Relaxed structures: P-3m1 MgBr2(0001) on P-4m2 HgCdTe2(100) [zincblende (110)]

10 cells of MgBr2(0001) on 4 of HgCdTe2(100), with [1-100] along [001]; the film is strained by −1.0% and −3.6% in the plane and +1.9% along its normal. The learned potential PET-MAD placed the film on the substrate, for up to three pairs of terminations. DFT then relaxed up to 6 Å on each side of the interface, with the rest of the substrate held and the rest of the film rigid, and the same atoms of each slab alone.

The interface (60 Br, 20 Cd, 20 Hg, 30 Mg and 40 Te atoms), relaxed in r2SCAN+rVV10:
170
Lattice="0 6.5552 0 -18.4356 0 0 0 0 53.76" pbc="T T F"
Te -16.134 4.779 6.713
Te -11.525 4.779 6.713
Te -6.916 4.779 6.713
Te -2.307 4.779 6.713
Hg -13.828 6.106 7.512
Hg -9.219 6.106 7.512
Hg -4.61 6.106 7.512
Hg -0.001 6.106 7.512
Cd -16.129 3.359 9.153
Cd -11.52 3.359 9.153
Cd -6.911 3.359 9.153
Cd -2.302 3.359 9.153
Te -13.825 1.704 9.255
Te -9.216 1.704 9.255
Te -4.607 1.704 9.255
Te 0.002 1.704 9.255
Hg -13.827 0 11.536
Hg -9.218 0 11.536
Hg -4.609 0 11.536
Hg 0 0 11.536
Te -16.131 4.909 11.536
Te -11.522 4.909 11.536
Te -6.913 4.909 11.536
Te -2.304 4.909 11.536
Te -13.827 1.646 13.84
Te -9.218 1.646 13.84
Te -4.609 1.646 13.84
Te 0 1.646 13.84
Cd -16.131 3.278 13.84
Cd -11.522 3.278 13.84
Cd -6.913 3.278 13.84
Cd -2.304 3.278 13.84
Hg -13.827 0 16.145
Hg -9.218 0 16.145
Hg -4.609 0 16.145
Hg 0 0 16.145
Te -16.131 4.909 16.145
Te -11.522 4.909 16.145
Te -6.913 4.909 16.145
Te -2.304 4.909 16.145
Te -13.827 1.646 18.449
Te -9.218 1.646 18.449
Te -4.609 1.646 18.449
Te 0 1.646 18.449
Cd -16.131 3.278 18.449
Cd -11.522 3.278 18.449
Cd -6.913 3.278 18.449
Cd -2.304 3.278 18.449
Hg -13.827 0 20.753
Hg -9.218 0 20.753
Hg -4.609 0 20.753
Hg 0 0 20.753
Te -16.131 4.909 20.753
Te -11.522 4.909 20.753
Te -6.913 4.909 20.753
Te -2.304 4.909 20.753
Te -13.827 1.646 23.058
Te -9.218 1.646 23.058
Te -4.609 1.646 23.058
Te 0 1.646 23.058
Cd -16.131 3.278 23.058
Cd -11.522 3.278 23.058
Cd -6.913 3.278 23.058
Cd -2.304 3.278 23.058
Te -16.127 4.99 25.309
Te -11.522 4.989 25.309
Te -6.908 4.993 25.308
Te -2.297 4.992 25.31
Hg -18.433 0.128 25.477
Hg -13.825 0.127 25.474
Hg -9.213 0.126 25.474
Hg -4.601 0.129 25.479
Cd -16.113 2.872 27.08
Cd -11.531 2.871 27.081
Cd -6.919 2.879 27.086
Cd -2.284 2.879 27.09
Te -18.416 1.547 27.875
Te -13.823 1.528 27.884
Te -9.223 1.549 27.872
Te -4.601 1.569 27.867
Br -15.595 0.006 31.265
Br -11.886 0.011 31.264
Br -17.425 3.283 31.272
Br -13.74 3.304 31.282
Br -10.053 3.288 31.278
Br -6.364 3.257 31.27
Br -2.675 3.255 31.266
Br -8.188 6.53 31.298
Br -4.517 6.506 31.319
Br -0.85 6.524 31.302
Mg -4.518 2.147 32.807
Mg -15.585 2.182 32.801
Mg -11.896 2.186 32.803
Mg -8.206 2.164 32.805
Mg -0.834 2.159 32.804
Mg -6.363 5.433 32.839
Mg -2.675 5.43 32.842
Mg -17.423 5.455 32.815
Mg -13.739 5.476 32.799
Mg -10.053 5.46 32.812
Br -17.422 1.079 34.341
Br -13.74 1.09 34.334
Br -10.057 1.083 34.339
Br -8.214 4.338 34.347
Br -0.824 4.332 34.35
Br -15.576 4.36 34.34
Br -11.9 4.365 34.339
Br -6.366 1.071 34.351
Br -2.672 1.069 34.354
Br -4.519 4.316 34.356
Br -17.423 3.232 37.634
Br -13.736 3.232 37.634
Br -10.048 3.232 37.634
Br -6.361 3.232 37.634
Br -2.674 3.232 37.634
Br -15.579 6.51 37.634
Br -11.892 6.51 37.634
Br -8.205 6.51 37.634
Br -4.518 6.51 37.634
Br -0.831 6.51 37.634
Mg -15.579 2.135 39.163
Mg -11.892 2.135 39.163
Mg -8.205 2.135 39.163
Mg -4.518 2.135 39.163
Mg -0.831 2.135 39.163
Mg -17.423 5.412 39.163
Mg -13.736 5.412 39.163
Mg -10.048 5.412 39.163
Mg -6.361 5.412 39.163
Mg -2.674 5.412 39.163
Br -17.422 1.037 40.691
Br -13.735 1.037 40.691
Br -10.048 1.037 40.691
Br -6.361 1.037 40.691
Br -2.674 1.037 40.691
Br -15.579 4.315 40.691
Br -11.892 4.315 40.691
Br -8.205 4.315 40.691
Br -4.518 4.315 40.691
Br -0.83 4.315 40.691
Br -17.425 3.213 43.999
Br -13.738 3.213 43.999
Br -10.05 3.213 43.999
Br -6.363 3.213 43.999
Br -2.676 3.213 43.999
Br -15.581 6.491 43.999
Br -11.894 6.491 43.999
Br -8.207 6.491 43.999
Br -4.52 6.491 43.999
Br -0.833 6.491 43.999
Mg -15.583 2.114 45.528
Mg -11.896 2.114 45.528
Mg -8.209 2.114 45.528
Mg -4.522 2.114 45.528
Mg -0.835 2.114 45.528
Mg -17.427 5.391 45.528
Mg -13.74 5.391 45.528
Mg -10.053 5.391 45.528
Mg -6.365 5.391 45.528
Mg -2.678 5.391 45.528
Br -17.424 1.013 47.064
Br -13.737 1.013 47.064
Br -10.05 1.013 47.064
Br -6.363 1.013 47.064
Br -2.676 1.013 47.064
Br -15.581 4.29 47.064
Br -11.893 4.29 47.064
Br -8.206 4.29 47.064
Br -4.519 4.29 47.064
Br -0.832 4.29 47.064

The strained slab of P-3m1 MgBr2(0001) alone (60 Br and 30 Mg atoms), relaxed in r2SCAN+rVV10:
90
Lattice="0 6.5552 0 -18.4356 0 0 0 0 28.8" pbc="T T F"
Br -15.574 0.018 6.508
Br -11.886 0.02 6.507
Br -8.201 0.019 6.505
Br -4.514 0.018 6.507
Br -0.827 0.019 6.508
Br -17.419 3.296 6.508
Br -13.732 3.298 6.508
Br -10.045 3.297 6.506
Br -6.358 3.296 6.507
Br -2.67 3.297 6.508
Mg -15.576 2.197 8.043
Mg -11.89 2.198 8.041
Mg -8.203 2.197 8.041
Mg -4.516 2.197 8.041
Mg -0.828 2.198 8.042
Mg -17.419 5.476 8.043
Mg -13.731 5.476 8.045
Mg -10.045 5.476 8.041
Mg -6.36 5.475 8.042
Mg -2.672 5.475 8.043
Br -17.418 1.094 9.571
Br -13.73 1.098 9.572
Br -10.045 1.096 9.57
Br -6.358 1.096 9.57
Br -2.669 1.096 9.57
Br -15.575 4.372 9.571
Br -11.888 4.375 9.569
Br -8.202 4.372 9.57
Br -4.514 4.373 9.569
Br -0.827 4.372 9.57
Br -17.418 3.254 12.865
Br -13.731 3.254 12.865
Br -10.044 3.254 12.865
Br -6.357 3.254 12.865
Br -2.67 3.254 12.865
Br -15.575 6.532 12.865
Br -11.887 6.532 12.865
Br -8.2 6.532 12.865
Br -4.513 6.532 12.865
Br -0.826 6.532 12.865
Mg -15.575 2.156 14.394
Mg -11.887 2.156 14.394
Mg -8.2 2.156 14.394
Mg -4.513 2.156 14.394
Mg -0.826 2.156 14.394
Mg -17.418 5.434 14.394
Mg -13.731 5.434 14.394
Mg -10.044 5.434 14.394
Mg -6.357 5.434 14.394
Mg -2.67 5.434 14.394
Br -17.418 1.059 15.922
Br -13.731 1.059 15.922
Br -10.044 1.059 15.922
Br -6.357 1.059 15.922
Br -2.67 1.059 15.922
Br -15.575 4.336 15.922
Br -11.887 4.336 15.922
Br -8.2 4.336 15.922
Br -4.513 4.336 15.922
Br -0.826 4.336 15.922
Br -17.42 3.235 19.23
Br -13.733 3.235 19.23
Br -10.046 3.235 19.23
Br -6.359 3.235 19.23
Br -2.672 3.235 19.23
Br -15.577 6.513 19.23
Br -11.889 6.513 19.23
Br -8.202 6.513 19.23
Br -4.515 6.513 19.23
Br -0.828 6.513 19.23
Mg -15.579 2.135 20.759
Mg -11.892 2.135 20.759
Mg -8.204 2.135 20.759
Mg -4.517 2.135 20.759
Mg -0.83 2.135 20.759
Mg -17.422 5.413 20.759
Mg -13.735 5.413 20.759
Mg -10.048 5.413 20.759
Mg -6.361 5.413 20.759
Mg -2.674 5.413 20.759
Br -17.42 1.034 22.295
Br -13.732 1.034 22.295
Br -10.045 1.034 22.295
Br -6.358 1.034 22.295
Br -2.671 1.034 22.295
Br -15.576 4.312 22.295
Br -11.889 4.312 22.295
Br -8.202 4.312 22.295
Br -4.515 4.312 22.295
Br -0.828 4.312 22.295

The interface (60 Br, 20 Cd, 20 Hg, 30 Mg and 40 Te atoms), relaxed in r2SCAN+rVV10:
170
Lattice="0 6.5552 0 -18.4356 0 0 0 0 53.76" pbc="T T F"
Te -18.432 1.51 6.71
Te -13.823 1.51 6.71
Te -9.214 1.51 6.71
Te -4.606 1.51 6.71
Cd -16.128 2.846 7.53
Cd -11.519 2.846 7.53
Cd -6.91 2.846 7.53
Cd -2.301 2.846 7.53
Hg -18.433 0.12 9.133
Hg -13.824 0.12 9.133
Hg -9.215 0.12 9.133
Hg -4.606 0.12 9.133
Te -16.13 4.975 9.301
Te -11.521 4.975 9.301
Te -6.912 4.975 9.301
Te -2.304 4.975 9.301
Te -13.827 1.646 11.555
Te -9.218 1.646 11.555
Te -4.609 1.646 11.555
Te 0 1.646 11.555
Cd -16.131 3.278 11.555
Cd -11.522 3.278 11.555
Cd -6.913 3.278 11.555
Cd -2.304 3.278 11.555
Hg -13.827 0 13.86
Hg -9.218 0 13.86
Hg -4.609 0 13.86
Hg 0 0 13.86
Te -16.131 4.909 13.86
Te -11.522 4.909 13.86
Te -6.913 4.909 13.86
Te -2.304 4.909 13.86
Te -13.827 1.646 16.164
Te -9.218 1.646 16.164
Te -4.609 1.646 16.164
Te 0 1.646 16.164
Cd -16.131 3.278 16.164
Cd -11.522 3.278 16.164
Cd -6.913 3.278 16.164
Cd -2.304 3.278 16.164
Hg -13.827 0 18.469
Hg -9.218 0 18.469
Hg -4.609 0 18.469
Hg 0 0 18.469
Te -16.131 4.909 18.469
Te -11.522 4.909 18.469
Te -6.913 4.909 18.469
Te -2.304 4.909 18.469
Te -13.827 1.646 20.773
Te -9.218 1.646 20.773
Te -4.609 1.646 20.773
Te 0 1.646 20.773
Cd -16.131 3.278 20.773
Cd -11.522 3.278 20.773
Cd -6.913 3.278 20.773
Cd -2.304 3.278 20.773
Hg -13.827 0 23.078
Hg -9.218 0 23.078
Hg -4.609 0 23.078
Hg 0 0 23.078
Te -16.131 4.909 23.078
Te -11.522 4.909 23.078
Te -6.913 4.909 23.078
Te -2.304 4.909 23.078
Te -13.828 1.702 25.341
Te -9.218 1.713 25.336
Te -4.611 1.715 25.335
Te 0 1.706 25.339
Cd -16.131 3.35 25.455
Cd -11.524 3.355 25.46
Cd -6.915 3.363 25.468
Cd -2.305 3.356 25.461
Hg -18.418 6.103 27.078
Hg -13.835 6.097 27.079
Hg -9.231 6.113 27.081
Hg -4.596 6.112 27.077
Te -16.128 4.771 27.868
Te -11.528 4.792 27.864
Te -6.913 4.824 27.857
Te -2.293 4.802 27.86
Br -16.016 0.035 31.276
Br -12.329 0.022 31.276
Br -1.269 0.015 31.273
Br -6.798 3.243 31.327
Br -17.873 3.293 31.263
Br -14.164 3.299 31.258
Br -10.467 3.268 31.296
Br -3.132 3.259 31.305
Br -8.644 6.549 31.275
Br -4.957 6.545 31.274
Mg -16.016 2.205 32.795
Mg -12.331 2.192 32.811
Mg -8.645 2.167 32.845
Mg -4.956 2.164 32.849
Mg -1.267 2.187 32.816
Mg -6.8 5.441 32.816
Mg -17.862 5.472 32.798
Mg -14.172 5.475 32.799
Mg -10.485 5.456 32.809
Mg -3.114 5.451 32.809
Br -17.854 1.094 34.337
Br -14.178 1.097 34.336
Br -16.016 4.375 34.327
Br -12.335 4.369 34.337
Br -1.262 4.367 34.339
Br -10.496 1.073 34.353
Br -6.801 1.055 34.364
Br -3.103 1.067 34.354
Br -8.648 4.359 34.357
Br -4.953 4.359 34.358
Br -17.859 3.24 37.635
Br -14.172 3.24 37.635
Br -10.485 3.24 37.635
Br -6.797 3.24 37.635
Br -3.11 3.24 37.635
Br -16.015 6.518 37.635
Br -12.328 6.518 37.635
Br -8.641 6.518 37.635
Br -4.954 6.518 37.635
Br -1.267 6.518 37.635
Mg -16.015 2.142 39.164
Mg -12.328 2.142 39.164
Mg -8.641 2.142 39.164
Mg -4.954 2.142 39.164
Mg -1.267 2.142 39.164
Mg -17.859 5.42 39.164
Mg -14.172 5.42 39.164
Mg -10.485 5.42 39.164
Mg -6.797 5.42 39.164
Mg -3.11 5.42 39.164
Br -17.859 1.045 40.692
Br -14.171 1.045 40.692
Br -10.484 1.045 40.692
Br -6.797 1.045 40.692
Br -3.11 1.045 40.692
Br -16.015 4.322 40.692
Br -12.328 4.322 40.692
Br -8.641 4.322 40.692
Br -4.954 4.322 40.692
Br -1.266 4.322 40.692
Br -17.861 3.221 44
Br -14.174 3.221 44
Br -10.486 3.221 44
Br -6.799 3.221 44
Br -3.112 3.221 44
Br -16.017 6.499 44
Br -12.33 6.499 44
Br -8.643 6.499 44
Br -4.956 6.499 44
Br -1.269 6.499 44
Mg -16.019 2.122 45.529
Mg -12.332 2.122 45.529
Mg -8.645 2.122 45.529
Mg -4.958 2.122 45.529
Mg -1.271 2.122 45.529
Mg -17.863 5.399 45.529
Mg -14.176 5.399 45.529
Mg -10.489 5.399 45.529
Mg -6.801 5.399 45.529
Mg -3.114 5.399 45.529
Br -17.86 1.021 47.065
Br -14.173 1.021 47.065
Br -10.486 1.021 47.065
Br -6.799 1.021 47.065
Br -3.112 1.021 47.065
Br -16.017 4.298 47.065
Br -12.329 4.298 47.065
Br -8.642 4.298 47.065
Br -4.955 4.298 47.065
Br -1.268 4.298 47.065
